Relaxed structures: P63/mmc Zr(0001) on Pm-3m ZrIr3(111)

3 cells of Zr(0001) on 1 of ZrIr3(111), with [01-10] along [10-1]; the film is strained by −0.5% and −0.5% in the plane and +0.4% along its normal. The learned potential PET-MAD placed the film on the substrate, for up to three pairs of terminations. DFT then relaxed up to 6 Å on each side of the interface, with the rest of the substrate held and the rest of the film rigid, and the same atoms of each slab alone.

The interface (Ir18Zr21), relaxed in r2SCAN+rVV10:
39
Lattice="5.5759 0 0 -2.7879 4.8288 0 0 0 38.4" pbc="T T F"
Ir 0.003 1.609 7.242
Zr 2.792 1.608 7.237
Ir -1.395 4.023 7.24
Ir 1.392 4.019 7.241
Zr -0.005 3.222 9.437
Ir 1.399 0.811 9.453
Ir 4.178 0.807 9.452
Ir 2.787 3.213 9.452
Zr 0 0 11.733
Ir 2.788 0 11.733
Ir -1.394 2.414 11.733
Ir 1.394 2.414 11.733
Ir 0.018 1.617 14.02
Zr 2.808 1.606 13.965
Ir -1.366 4.015 14.02
Ir 1.403 4.015 14.021
Ir 1.45 0.811 16.26
Ir 4.204 0.806 16.264
Zr 0.035 3.212 16.333
Ir 2.819 3.192 16.263
Zr -2.723 4.818 18.325
Ir 2.851 0.023 18.692
Ir -1.354 2.386 18.697
Ir 1.506 2.378 18.69
Zr 0.126 3.189 20.833
Zr 2.919 1.583 20.941
Zr -2.635 4.792 21.174
Zr 1.114 1.615 23.55
Zr -1.658 3.152 23.55
Zr 1.059 4.783 23.541
Zr 2.976 1.575 26.164
Zr 0.188 3.185 26.164
Zr -2.599 4.795 26.164
Zr 1.116 1.572 28.773
Zr -1.672 3.182 28.773
Zr 1.116 4.792 28.773
Zr 2.971 1.573 31.209
Zr 0.183 3.183 31.209
Zr -2.604 4.793 31.209

The strained slab of P63/mmc Zr(0001) alone (Zr15), relaxed in r2SCAN+rVV10:
15
Lattice="5.5759 0 0 -2.7879 4.8288 0 0 0 24" pbc="T T F"
Zr 3.294 1.553 6.955
Zr 0.506 3.159 6.956
Zr -2.28 4.77 6.952
Zr 1.437 1.549 9.373
Zr -1.351 3.161 9.374
Zr 1.439 4.769 9.37
Zr 3.297 1.55 12.002
Zr 0.51 3.159 12.002
Zr -2.279 4.769 12.002
Zr 1.437 1.547 14.612
Zr -1.351 3.156 14.612
Zr 1.437 4.766 14.612
Zr 3.292 1.548 17.047
Zr 0.504 3.157 17.047
Zr -2.283 4.767 17.047
